Relaxed structures from a DFT study of C on O's site next to interstitial H in Ga2O3 (C2/m)

They can include metastable forms and reference structures, such as a clean host or a free molecule. Learned potentials proposed many of the starting structures, and made any amorphous part.

A periodic cell (CGa68HO101, charge -1), relaxed in DD-r2SCAN (26.5% exact exchange):
171
Lattice="-3.3153 -4.5262 -11.2031 -1.3831 -12.0698 5.6015 -10.7797 6.0349 -5.6015" pbc="T T T"
Ga -13.409 1.51 -15.153
O -12.949 -4.53 -13.403
O -12.964 -1.506 -13.398
O -12.958 1.509 -13.39
Ga -10.095 -3.026 -12.858
Ga -10.098 -0.011 -12.85
O -9.098 -4.529 -12.607
O -9.11 -1.518 -12.568
Ga -13.286 -6.042 -12.258
Ga -13.291 -3.019 -12.25
Ga -13.301 0.001 -12.238
O -11.429 -6.038 -11.586
O -5.328 -4.518 -11.563
O -11.434 -3.004 -11.582
O -11.429 -0.001 -11.564
O -13.456 -7.545 -10.851
O -7.368 -6.031 -10.898
O -13.454 -4.53 -10.85
O -7.374 -3.019 -10.842
O -13.468 -1.505 -10.845
Ga -11.592 -10.566 -10.161
Ga -11.594 -7.551 -10.17
Ga -5.504 -6.033 -10.168
Ga -11.595 -4.525 -10.175
Ga -5.493 -3.009 -10.167
Ga -11.593 -1.506 -10.171
Ga -11.59 1.512 -10.167
O -9.721 -7.566 -9.928
O -3.601 -6.035 -9.856
O -9.722 -4.505 -9.939
O -9.701 -1.506 -9.854
O -9.693 1.512 -9.842
Ga -8.717 -9.039 -9.55
Ga -8.729 -6.035 -9.583
Ga -8.721 -3.029 -9.56
Ga -8.714 -0.002 -9.556
O -11.936 -12.079 -9.01
O -11.945 -9.061 -9.012
O -5.769 -7.559 -9.013
O -11.927 -6.036 -9.019
O -5.77 -4.506 -9.015
O -11.943 -3.01 -9.021
O -5.828 -1.497 -9.017
O -11.934 0.005 -9.017
O -11.937 3.018 -9.017
H -7.039 -6.034 -7.922
O -8.256 -12.089 -7.783
O -8.249 -9.126 -7.8
C -8.108 -6.035 -7.815
O -8.251 -2.944 -7.812
O -8.256 0.017 -7.797
Ga -5.391 -13.583 -7.251
Ga -11.484 -9.063 -7.252
Ga -11.466 -6.035 -7.252
Ga -11.487 -3.008 -7.257
Ga -5.391 -1.496 -7.252
Ga -11.482 0.007 -7.255
Ga -11.478 3.019 -7.258
Ga -5.394 -10.57 -7.245
Ga -5.384 -7.556 -7.226
Ga -5.382 -4.509 -7.227
O -4.403 -12.077 -6.965
O -10.502 -10.574 -6.96
O -4.398 -9.07 -6.96
O -10.519 -7.56 -6.952
O -4.41 -6.033 -6.957
O -10.519 -4.51 -6.958
O -4.395 -2.996 -6.965
O -10.501 -1.498 -6.969
O -10.492 1.512 -6.974
O -10.492 4.524 -6.968
Ga -8.576 -7.54 -6.69
Ga -8.576 -4.526 -6.697
Ga -8.596 -13.59 -6.631
Ga -8.599 -10.576 -6.632
Ga -2.509 -3.013 -6.639
Ga -8.597 -1.495 -6.644
Ga -8.595 1.516 -6.648
O -6.716 -13.58 -5.958
O -6.713 -10.583 -5.952
O -12.811 -9.062 -5.957
O -12.8 -6.033 -5.957
O -6.713 -1.486 -5.963
O -6.718 1.515 -5.964
O -6.656 -7.594 -5.89
O -6.656 -4.476 -5.894
O -8.755 -9.057 -5.254
O -8.755 -3.018 -5.265
O -2.672 -1.5 -5.25
O -8.759 0.002 -5.253
O -8.763 -12.076 -5.239
O -2.687 -4.525 -5.241
O -8.763 3.013 -5.247
O -8.743 -6.04 -5.139
Ga -6.878 -12.062 -4.565
Ga -6.877 -9.041 -4.558
Ga -12.966 -7.541 -4.565
Ga -6.878 -3.026 -4.564
Ga -6.881 -0.003 -4.573
Ga -6.887 3.015 -4.564
Ga -6.906 -6.033 -4.539
O -11.06 1.495 -4.253
O -4.975 -15.076 -4.246
O -4.978 -12.066 -4.234
O -4.975 -9.062 -4.21
O -11.085 -7.548 -4.223
O -4.995 -6.031 -4.208
O -11.082 -4.532 -4.224
O -4.977 -3.001 -4.225
O -11.066 -1.522 -4.242
O -4.985 0.008 -4.247
Ga -3.994 -13.574 -3.951
Ga -10.08 -9.048 -3.966
Ga -10.074 -3.034 -3.972
Ga -3.995 -1.497 -3.958
Ga -10.083 -0.012 -3.961
Ga -10.097 3.013 -3.958
Ga -3.988 -10.562 -3.945
Ga -4.011 -7.54 -3.943
Ga -10.09 -6.042 -3.93
Ga -4.013 -4.521 -3.944
O -7.223 -10.557 -3.41
O -7.216 -7.555 -3.376
O -7.222 -4.513 -3.382
O -7.234 -1.508 -3.423
O -7.232 1.505 -3.419
O -3.539 -13.574 -2.19
O -3.538 -10.558 -2.182
O -9.639 -9.049 -2.196
O -3.551 -7.537 -2.179
O -9.651 -6.043 -2.166
O -3.546 -4.523 -2.183
O -9.64 -3.026 -2.202
O -3.521 -1.502 -2.208
O -3.548 1.506 -2.188
Ga -6.777 -1.511 -1.66
Ga -6.77 -10.555 -1.65
Ga -6.766 -7.541 -1.626
Ga -6.769 -4.519 -1.629
O -5.78 -12.061 -1.368
O -11.872 -4.528 -1.362
O -5.777 -3.009 -1.385
O -5.783 -9.053 -1.343
O -5.786 -6.03 -1.339
Ga -3.886 -12.067 -1.037
Ga -3.892 -9.047 -1.031
Ga -9.981 -7.548 -1.032
Ga -3.894 -6.026 -1.026
Ga -9.978 -4.53 -1.039
Ga -3.886 -3.004 -1.042
Ga -3.889 -0.009 -1.041
O -2.027 -9.042 -0.352
O -2.021 -6.033 -0.355
O -8.116 -4.541 -0.362
O -2.014 -3.021 -0.361
O -8.104 -7.551 -0.348
O -4.058 -10.557 0.363
O -4.062 -7.539 0.37
O -10.147 -6.043 0.368
O -4.057 -4.522 0.369
Ga -2.185 -10.563 1.039
Ga -2.184 -7.548 1.042
Ga -2.181 -4.532 1.039
O -6.375 -9.049 1.37
O -6.384 -6.036 1.365
Ga -5.386 -10.555 1.653
Ga -5.392 -7.537 1.659
O -2.534 -12.069 2.19
O -2.534 -9.055 2.193
O -2.512 -6.044 2.192
Ga -2.076 -12.071 3.95

A periodic cell (CGa68HO101, charge +3), relaxed in r2SCAN:
171
Lattice="-3.3555 -4.5596 -11.2827 -1.3864 -12.1589 5.6413 -10.8701 6.0794 -5.6413" pbc="T T T"
Ga -13.536 -1.512 -15.24
Ga -13.533 1.515 -15.247
O -13.06 -4.547 -13.483
O -13.063 -1.519 -13.479
O -13.061 1.514 -13.483
Ga -10.183 -3.034 -12.937
Ga -10.169 0.01 -12.939
O -9.192 -4.557 -12.655
O -9.185 -1.517 -12.645
Ga -13.424 -6.058 -12.302
Ga -13.396 -3.041 -12.32
Ga -13.373 -0.005 -12.315
O -11.522 -6.078 -11.619
O -5.351 -4.519 -11.611
O -11.507 -3.047 -11.629
O -11.503 -0.007 -11.637
O -7.386 -6.083 -11.123
O -13.596 -7.604 -10.904
O -13.58 -4.556 -10.928
O -7.409 -3.077 -10.898
O -13.568 -1.534 -10.93
Ga -5.49 -6.081 -10.462
Ga -5.534 -2.891 -10.416
Ga -11.674 -10.626 -10.217
Ga -11.684 -7.59 -10.223
Ga -11.67 -4.567 -10.231
Ga -11.66 -1.541 -10.24
Ga -11.676 1.504 -10.244
O -9.745 -7.576 -9.896
O -9.739 -4.584 -9.886
O -9.746 -1.549 -9.881
O -9.782 1.489 -9.883
Ga -8.703 -6.081 -9.768
O -3.719 -6.077 -9.825
Ga -8.756 -9.099 -9.579
Ga -8.749 -3.062 -9.575
Ga -8.767 -0.02 -9.615
O -12.03 -12.139 -9.063
O -12.022 -9.105 -9.069
O -12.039 -6.077 -9.072
O -12.022 -3.056 -9.079
O -5.934 -1.538 -9.105
O -12.042 -0.022 -9.096
O -12.009 3.03 -9.082
O -6.283 -7.218 -8.831
O -6.284 -4.937 -8.833
C -7.128 -6.078 -8.527
O -8.296 -12.157 -7.869
O -8.318 -9.087 -7.781
O -8.311 -3.065 -7.778
O -8.298 0.016 -7.838
H -7.3 -6.076 -7.452
Ga -5.478 -10.631 -7.331
Ga -11.554 -9.119 -7.306
Ga -11.573 -6.082 -7.311
Ga -11.563 -3.049 -7.315
Ga -5.477 -1.518 -7.321
Ga -11.537 -0.031 -7.347
Ga -11.533 3.021 -7.323
Ga -5.413 -7.597 -7.156
Ga -5.414 -4.554 -7.157
O -4.463 -9.116 -7.07
O -10.526 -7.581 -7.053
O -10.527 -4.58 -7.054
O -4.461 -3.037 -7.065
O -4.46 -12.129 -7.037
O -10.557 -10.631 -6.998
O -10.557 -1.541 -7.006
O -10.582 1.496 -6.983
O -10.601 4.561 -6.967
O -4.432 -6.075 -6.947
Ga -8.683 -13.667 -6.727
Ga -8.657 -10.686 -6.687
Ga -2.519 -3.04 -6.696
Ga -8.657 -1.464 -6.672
Ga -8.666 1.527 -6.653
Ga -8.76 -7.787 -6.432
Ga -8.761 -4.363 -6.434
O -6.777 -13.634 -6.059
O -6.787 -10.62 -5.991
O -12.882 -9.118 -6.004
O -12.893 -6.088 -6.01
O -6.787 -1.521 -5.984
O -6.787 1.531 -5.973
O -6.83 -7.586 -5.948
O -6.831 -4.564 -5.949
O -8.864 -6.075 -5.372
O -8.825 -12.171 -5.29
O -2.693 -4.551 -5.286
O -2.692 -1.531 -5.313
O -8.852 0.026 -5.262
O -8.856 3.056 -5.251
O -8.849 -9.183 -5.174
O -8.854 -2.964 -5.177
Ga -6.952 -12.126 -4.585
Ga -13.068 -7.609 -4.609
Ga -6.945 0.027 -4.572
Ga -6.948 3.055 -4.567
Ga -6.932 -9.14 -4.512
Ga -6.933 -6.074 -4.529
Ga -6.931 -3.001 -4.519
O -5.052 -12.172 -4.278
O -5.03 -9.119 -4.291
O -11.142 -7.606 -4.288
O -5.028 -6.084 -4.253
O -11.144 -4.545 -4.295
O -5.025 -3.054 -4.287
O -11.197 -1.486 -4.26
O -5.034 0.007 -4.266
O -5.111 -15.231 -4.221
O -11.241 1.555 -4.215
Ga -4.069 -13.695 -3.976
Ga -4.048 -10.654 -3.989
Ga -4.02 -7.61 -3.98
Ga -10.19 -6.073 -3.962
Ga -4.019 -4.567 -3.978
Ga -4.037 -1.516 -4.03
Ga -10.194 0.027 -3.961
Ga -10.222 -9.148 -3.9
Ga -10.23 -2.998 -3.905
O -7.301 -10.65 -3.4
O -7.327 -7.591 -3.41
O -7.327 -4.557 -3.416
O -7.295 -1.49 -3.416
O -7.302 1.537 -3.42
O -3.506 -1.529 -2.28
O -3.577 -13.694 -2.218
O -3.584 -10.656 -2.219
O -9.726 -9.109 -2.154
O -3.573 -7.622 -2.214
O -9.726 -6.069 -2.194
O -3.563 -4.574 -2.2
O -9.713 -3.02 -2.165
O -3.559 1.522 -2.214
Ga -6.831 -10.649 -1.623
Ga -6.843 -7.604 -1.633
Ga -6.847 -4.559 -1.638
Ga -6.846 -1.509 -1.646
O -5.848 -12.18 -1.379
O -5.843 -9.121 -1.38
O -5.847 -6.078 -1.372
O -11.97 -4.537 -1.356
O -5.847 -3.037 -1.396
Ga -3.932 -12.173 -1.067
Ga -3.93 -9.143 -1.065
Ga -3.953 -6.117 -1.081
Ga -3.943 -3.04 -1.123
Ga -3.935 -0.008 -1.131
Ga -10.059 -7.584 -1.009
Ga -10.057 -4.545 -1.016
O -2.027 -9.143 -0.376
O -2.034 -6.133 -0.421
O -8.175 -7.584 -0.333
O -8.174 -4.554 -0.337
O -1.995 -3.087 -0.322
O -4.09 -10.652 0.342
O -4.091 -7.603 0.337
O -10.241 -6.072 0.377
O -4.06 -4.527 0.381
Ga -2.179 -4.716 0.862
Ga -2.202 -10.653 1.016
Ga -2.223 -7.636 1.028
O -6.418 -9.11 1.379
O -6.398 -6.05 1.39
Ga -5.424 -10.631 1.645
Ga -5.428 -7.587 1.642
O -2.527 -12.163 2.191
O -2.553 -9.137 2.181
O -2.591 -6.064 2.171
Ga -2.05 -12.143 3.949
Ga -2.064 -9.094 3.937

A periodic cell (CGa68HO101, charge +1), relaxed in r2SCAN:
171
Lattice="-3.3555 -4.5596 -11.2827 -1.3864 -12.1589 5.6413 -10.8701 6.0794 -5.6413" pbc="T T T"
Ga -13.522 1.519 -15.269
Ga -13.517 -1.51 -15.248
O -13.033 -4.557 -13.476
O -13.037 -1.523 -13.478
O -13.044 1.516 -13.499
Ga -10.186 -3.038 -12.941
Ga -10.181 -0.008 -12.95
O -9.191 -1.522 -12.654
O -9.198 -4.555 -12.634
Ga -13.415 -6.088 -12.358
Ga -13.394 -3.045 -12.319
Ga -13.384 -0.004 -12.326
O -11.526 -6.092 -11.632
O -5.394 -4.564 -11.642
O -11.51 -3.044 -11.616
O -11.507 -0.004 -11.633
O -13.578 -7.593 -10.936
O -7.454 -6.078 -10.919
O -13.561 -4.57 -10.907
O -7.451 -3.048 -10.92
O -13.551 -1.539 -10.906
Ga -11.691 -10.637 -10.254
Ga -11.689 -7.598 -10.259
Ga -5.559 -6.08 -10.238
Ga -11.687 -4.561 -10.246
Ga -5.567 -3.046 -10.238
Ga -11.675 -1.53 -10.214
Ga -11.673 1.504 -10.237
O -9.794 -7.604 -9.881
O -3.645 -6.077 -9.92
O -9.795 -4.569 -9.879
O -9.772 -1.536 -9.901
O -9.756 1.499 -9.897
Ga -8.787 -9.121 -9.632
Ga -8.797 -6.084 -9.635
Ga -8.789 -3.059 -9.624
Ga -8.774 -0.031 -9.61
O -12.042 -12.148 -9.08
O -12.048 -9.103 -9.091
O -5.924 -7.589 -9.071
O -5.922 -4.568 -9.074
O -5.924 -1.531 -9.078
O -12.023 -0.008 -9.066
O -12.012 3.031 -9.077
O -11.98 -6.063 -9.038
O -11.978 -3.078 -9.022
O -8.329 -12.153 -7.845
O -8.351 -9.106 -7.848
O -8.461 -6.047 -7.827
O -8.42 -3.086 -7.826
O -8.315 -0.009 -7.835
Ga -5.457 -13.667 -7.313
Ga -5.441 -10.638 -7.309
Ga -11.612 -9.158 -7.328
Ga -5.397 -7.612 -7.316
Ga -11.665 -6.105 -7.267
Ga -5.411 -4.577 -7.315
Ga -5.441 -1.525 -7.308
Ga -11.572 0.011 -7.286
Ga -11.57 3.038 -7.292
Ga -11.63 -2.979 -7.242
O -10.564 4.558 -7.063
O -4.455 -12.157 -7.009
O -10.585 -10.638 -7.013
O -4.424 -9.134 -7.017
O -4.415 -6.09 -7.026
O -4.45 -3.047 -7.033
O -10.576 -1.512 -6.983
O -10.572 1.525 -7.01
O -10.634 -7.612 -6.86
Ga -8.668 -13.679 -6.692
Ga -8.668 -10.643 -6.692
Ga -8.604 -7.6 -6.695
Ga -2.554 -3.054 -6.7
Ga -8.656 -1.522 -6.671
Ga -8.672 1.509 -6.657
Ga -8.581 -4.557 -6.613
O -10.781 -4.567 -6.419
O -6.781 -13.684 -6
O -6.779 -10.641 -6.006
O -12.919 -9.135 -5.997
O -6.74 -7.62 -6.024
O -13.011 -6.236 -6.042
O -6.736 -4.575 -6.005
O -6.763 -1.509 -6.003
O -6.784 1.528 -5.992
H -10.904 -7.658 -5.436
O -8.835 -12.164 -5.283
O -8.814 -9.126 -5.289
O -8.749 -6.133 -5.293
O -2.697 -4.571 -5.284
O -8.766 -3.001 -5.29
O -2.778 -1.56 -5.283
O -8.831 0.01 -5.269
O -8.834 3.051 -5.277
C -11.133 -4.56 -4.847
Ga -6.952 -12.166 -4.596
Ga -6.916 -9.133 -4.607
Ga -13.211 -7.618 -4.59
Ga -6.904 -6.096 -4.581
Ga -6.936 -3.027 -4.572
Ga -6.945 0.012 -4.588
Ga -6.945 3.044 -4.588
O -11.079 -7.666 -4.411
O -5.038 -15.212 -4.315
O -5.047 -12.16 -4.266
O -5.022 -9.131 -4.273
O -5.015 -6.081 -4.285
O -5.045 -3.055 -4.261
O -11.186 -1.459 -4.252
O -5.041 0.019 -4.262
O -11.166 1.542 -4.254
Ga -10.225 -3.029 -4.054
Ga -4.062 -13.688 -4.003
Ga -4.037 -10.651 -3.977
Ga -4.039 -7.605 -3.988
Ga -10.128 -5.98 -4.01
Ga -4.03 -4.561 -3.98
Ga -4.094 -1.519 -3.964
Ga -10.169 0.025 -3.963
Ga -10.071 -9.216 -3.933
O -7.319 -10.639 -3.442
O -7.273 -7.618 -3.442
O -7.296 -4.569 -3.445
O -7.276 -1.506 -3.426
O -7.305 1.529 -3.427
O -9.738 -3.041 -2.258
O -3.613 -13.701 -2.23
O -3.567 -10.643 -2.204
O -9.689 -9.121 -2.177
O -3.604 -7.581 -2.219
O -9.728 -6.089 -2.241
O -3.574 -4.551 -2.207
O -3.587 -1.519 -2.203
O -3.571 1.519 -2.203
Ga -6.852 -10.637 -1.667
Ga -6.825 -7.597 -1.664
Ga -6.831 -4.554 -1.673
Ga -6.828 -1.514 -1.654
O -11.957 -4.558 -1.479
O -5.853 -12.152 -1.384
O -5.848 -9.126 -1.373
O -5.845 -6.071 -1.38
O -5.844 -3.037 -1.363
Ga -3.967 -12.171 -1.074
Ga -3.953 -9.101 -1.061
Ga -10.055 -4.549 -1.078
Ga -10.055 -7.593 -1.035
Ga -3.935 -6.07 -1.049
Ga -3.932 -3.039 -1.046
Ga -3.93 0.002 -1.048
O -2.131 -8.988 -0.401
O -8.168 -7.586 -0.366
O -2.048 -6.045 -0.358
O -8.178 -4.553 -0.378
O -2.039 -3.026 -0.358
O -10.226 -6.069 0.336
O -4.077 -10.646 0.361
O -4.127 -7.559 0.358
O -4.099 -4.54 0.355
Ga -2.228 -7.573 1.048
Ga -2.207 -4.549 1.047
Ga -2.222 -10.63 1.06
O -6.424 -9.116 1.377
O -6.439 -6.069 1.38
Ga -5.419 -10.629 1.662
Ga -5.443 -7.588 1.664
O -2.559 -12.193 2.206
O -2.591 -9.096 2.207
O -2.584 -6.055 2.212
Ga -2.096 -12.166 3.981

A periodic cell (CGa68HO101, charge -1), relaxed in r2SCAN:
171
Lattice="-3.3555 -4.5596 -11.2827 -1.3864 -12.1589 5.6413 -10.8701 6.0794 -5.6413" pbc="T T T"
Ga -13.532 1.521 -15.257
O -13.056 -4.564 -13.498
O -13.071 -1.518 -13.493
O -13.066 1.521 -13.484
Ga -10.189 -3.048 -12.952
Ga -10.192 -0.011 -12.944
O -9.185 -4.563 -12.7
O -9.196 -1.529 -12.66
Ga -13.404 -6.087 -12.347
Ga -13.408 -3.042 -12.339
Ga -13.418 0.001 -12.326
O -11.531 -6.083 -11.666
O -11.536 -3.026 -11.662
O -5.383 -4.551 -11.642
O -11.531 -0.001 -11.644
O -7.439 -6.076 -10.976
O -13.574 -7.601 -10.931
O -13.572 -4.564 -10.931
O -7.446 -3.041 -10.922
O -13.586 -1.516 -10.924
Ga -11.695 -10.644 -10.232
Ga -11.696 -7.607 -10.241
Ga -5.558 -6.077 -10.24
Ga -11.697 -4.559 -10.246
Ga -5.548 -3.031 -10.238
Ga -11.696 -1.517 -10.242
Ga -11.693 1.524 -10.238
O -9.809 -7.621 -9.996
O -9.808 -4.54 -10.007
O -3.64 -6.079 -9.923
O -9.789 -1.516 -9.923
O -9.78 1.525 -9.91
Ga -8.799 -9.107 -9.617
Ga -8.807 -6.08 -9.645
Ga -8.803 -3.05 -9.627
Ga -8.794 -0.001 -9.622
O -12.049 -12.169 -9.074
O -12.059 -9.129 -9.078
O -5.835 -7.614 -9.076
O -12.041 -6.081 -9.085
O -5.836 -4.54 -9.077
O -12.056 -3.031 -9.087
O -5.894 -1.508 -9.082
O -12.047 0.005 -9.081
O -12.05 3.041 -9.081
H -7.109 -6.079 -7.963
O -8.314 -9.193 -7.857
C -8.186 -6.08 -7.866
O -8.316 -2.968 -7.868
O -8.32 0.017 -7.853
O -8.32 -12.179 -7.839
Ga -5.444 -10.649 -7.299
Ga -11.583 -9.129 -7.306
Ga -5.431 -7.613 -7.277
Ga -11.568 -6.08 -7.307
Ga -5.43 -4.541 -7.279
Ga -11.587 -3.03 -7.312
Ga -5.442 -1.506 -7.306
Ga -11.58 0.007 -7.308
Ga -11.576 3.041 -7.311
O -4.446 -12.167 -7.017
O -10.592 -10.652 -7.013
O -4.44 -9.138 -7.012
O -10.612 -7.615 -7.005
O -4.45 -6.077 -7.008
O -10.613 -4.544 -7.01
O -4.436 -3.016 -7.017
O -10.592 -1.51 -7.021
O -10.582 1.523 -7.026
O -10.583 4.557 -7.019
Ga -8.671 -13.69 -6.68
Ga -8.674 -10.653 -6.682
Ga -8.653 -7.595 -6.739
Ga -8.653 -4.561 -6.745
Ga -2.537 -3.035 -6.687
Ga -8.672 -1.507 -6.694
Ga -8.67 1.527 -6.697
O -6.775 -13.679 -5.998
O -6.772 -10.66 -5.992
O -12.917 -9.129 -5.996
O -12.907 -6.077 -5.996
O -6.772 -1.499 -6.004
O -6.777 1.525 -6.005
O -6.713 -7.647 -5.93
O -6.714 -4.512 -5.935
O -8.838 -12.164 -5.279
O -8.83 -9.121 -5.295
O -2.715 -4.558 -5.28
O -8.83 -3.042 -5.307
O -2.7 -1.511 -5.29
O -8.834 0.001 -5.294
O -8.838 3.035 -5.288
O -8.818 -6.084 -5.179
Ga -6.936 -12.151 -4.597
Ga -6.934 -9.108 -4.59
Ga -13.071 -7.597 -4.595
Ga -6.965 -6.078 -4.57
Ga -6.936 -3.049 -4.596
Ga -6.94 -0.004 -4.605
Ga -6.946 3.037 -4.596
O -5.019 -15.187 -4.273
O -5.022 -12.155 -4.262
O -11.175 -7.603 -4.25
O -11.172 -4.566 -4.251
O -5.021 -3.024 -4.253
O -11.156 -1.533 -4.27
O -5.029 0.007 -4.276
O -11.15 1.506 -4.281
O -5.018 -9.129 -4.238
O -5.039 -6.076 -4.235
Ga -4.03 -13.674 -3.976
Ga -4.023 -10.64 -3.971
Ga -10.162 -9.114 -3.993
Ga -4.046 -7.595 -3.969
Ga -10.171 -6.086 -3.956
Ga -4.049 -4.554 -3.969
Ga -10.156 -3.057 -3.999
Ga -4.031 -1.509 -3.983
Ga -10.165 -0.012 -3.987
Ga -10.179 3.036 -3.984
O -7.292 -10.634 -3.436
O -7.285 -7.611 -3.401
O -7.291 -4.546 -3.407
O -7.303 -1.52 -3.449
O -7.302 1.516 -3.445
O -3.559 -13.674 -2.205
O -3.558 -10.636 -2.196
O -9.707 -9.115 -2.211
O -3.572 -7.593 -2.194
O -9.719 -6.087 -2.18
O -3.567 -4.556 -2.197
O -9.708 -3.049 -2.217
O -3.542 -1.513 -2.223
O -3.569 1.517 -2.203
Ga -6.824 -10.632 -1.665
Ga -6.831 -1.522 -1.675
Ga -6.821 -7.596 -1.641
Ga -6.824 -4.552 -1.644
O -5.827 -12.149 -1.38
O -5.829 -9.119 -1.355
O -5.833 -6.074 -1.351
O -11.966 -4.562 -1.373
O -5.824 -3.031 -1.398
Ga -3.918 -12.155 -1.045
Ga -3.923 -9.114 -1.039
Ga -10.06 -7.604 -1.04
Ga -3.926 -6.07 -1.034
Ga -10.056 -4.564 -1.048
Ga -3.918 -3.026 -1.05
Ga -3.921 -0.009 -1.049
O -2.043 -9.108 -0.352
O -2.037 -6.078 -0.354
O -8.178 -4.574 -0.363
O -2.029 -3.043 -0.36
O -8.167 -7.607 -0.348
O -4.09 -10.635 0.364
O -4.094 -7.594 0.371
O -10.225 -6.088 0.368
O -4.088 -4.554 0.37
Ga -2.2 -10.64 1.048
Ga -2.196 -4.565 1.048
Ga -2.199 -7.604 1.051
O -6.423 -9.117 1.382
O -6.432 -6.082 1.377
Ga -5.426 -10.634 1.667
Ga -5.432 -7.593 1.673
O -2.56 -12.158 2.206
O -2.559 -9.121 2.209
O -2.537 -6.088 2.207
Ga -2.087 -12.161 3.976
Ga -2.086 -9.124 3.978
